Relaxed point defects in BiSbS3 (R3m)

Each is one defect in a periodic cell, named by the atoms that it adds and removes. Nearby atoms may have rearranged, and its site needn't be the most stable one. Unless it was free, the lattice is the bulk crystal's, which may come from another functional.

One S vacancy (Bi12S35Sb12), relaxed in r2SCAN+rVV10:
59
Lattice="-11.8631 0 0 -1.9772 -7.9907 -9.3316 -9.8859 -21.689 -9.3316" pbc="T T T"
Bi -19.739 -27.314 -16.846
Bi -15.858 -27.41 -16.738
Bi -11.821 -27.443 -16.741
S -19.72 -25.081 -15.325
S -15.818 -25.138 -15.322
S -11.816 -25.065 -15.29
S -13.575 -19.481 -12.587
S -19.776 -22.795 -12.543
S -15.915 -22.775 -12.49
S -11.799 -22.818 -12.538
S -17.877 -19.57 -12.538
S -9.801 -19.417 -12.532
S -11.739 -16.157 -12.54
S -7.969 -15.922 -12.549
Sb -16.242 -14.125 -11.414
Sb -13.561 -17.325 -11.291
Sb -17.799 -16.769 -11.262
Sb -11.78 -20.626 -11.206
Sb -19.752 -20.512 -11.16
Sb -8.07 -13.544 -11.198
Sb -16.014 -20.597 -11.126
Sb -9.831 -17.107 -11.133
Sb -12.037 -13.527 -11.015
S -12.036 -18.169 -9.488
S -17.724 -14.864 -9.514
S -17.678 -21.631 -9.364
S -11.878 -11.506 -9.362
S -7.855 -11.395 -9.355
S -4.038 -11.391 -9.365
S -5.892 -8.094 -9.355
S -9.899 -14.856 -9.268
S -13.777 -14.776 -9.315
S -19.787 -18.294 -9.214
S -15.869 -18.274 -9.215
S -13.824 -7.987 -9.165
Bi -15.777 -16.025 -7.462
Bi -11.875 -15.923 -7.531
Bi -13.862 -12.581 -7.459
Bi -3.917 -9.123 -7.461
Bi -7.972 -16.003 -7.413
Bi -9.867 -12.556 -7.431
Bi -5.915 -12.529 -7.38
Bi -11.906 -9.106 -7.359
Bi -7.895 -9.124 -7.414
S -15.8 -13.701 -5.976
S -11.891 -13.687 -6.002
S -7.927 -13.678 -5.953
S -9.848 -10.277 -5.972
S -7.89 -6.856 -5.951
S -3.981 -6.883 -5.953
S -13.783 -10.258 -5.921
S -5.934 -10.337 -5.948
S -11.954 -6.88 -5.899
S -4.082 -4.672 -3.201
S -11.725 -4.392 -3.195
S -7.879 -4.435 -3.237
Sb -11.845 -2.292 -1.852
Sb -7.904 -2.209 -1.881
Sb -3.881 -2.279 -1.568
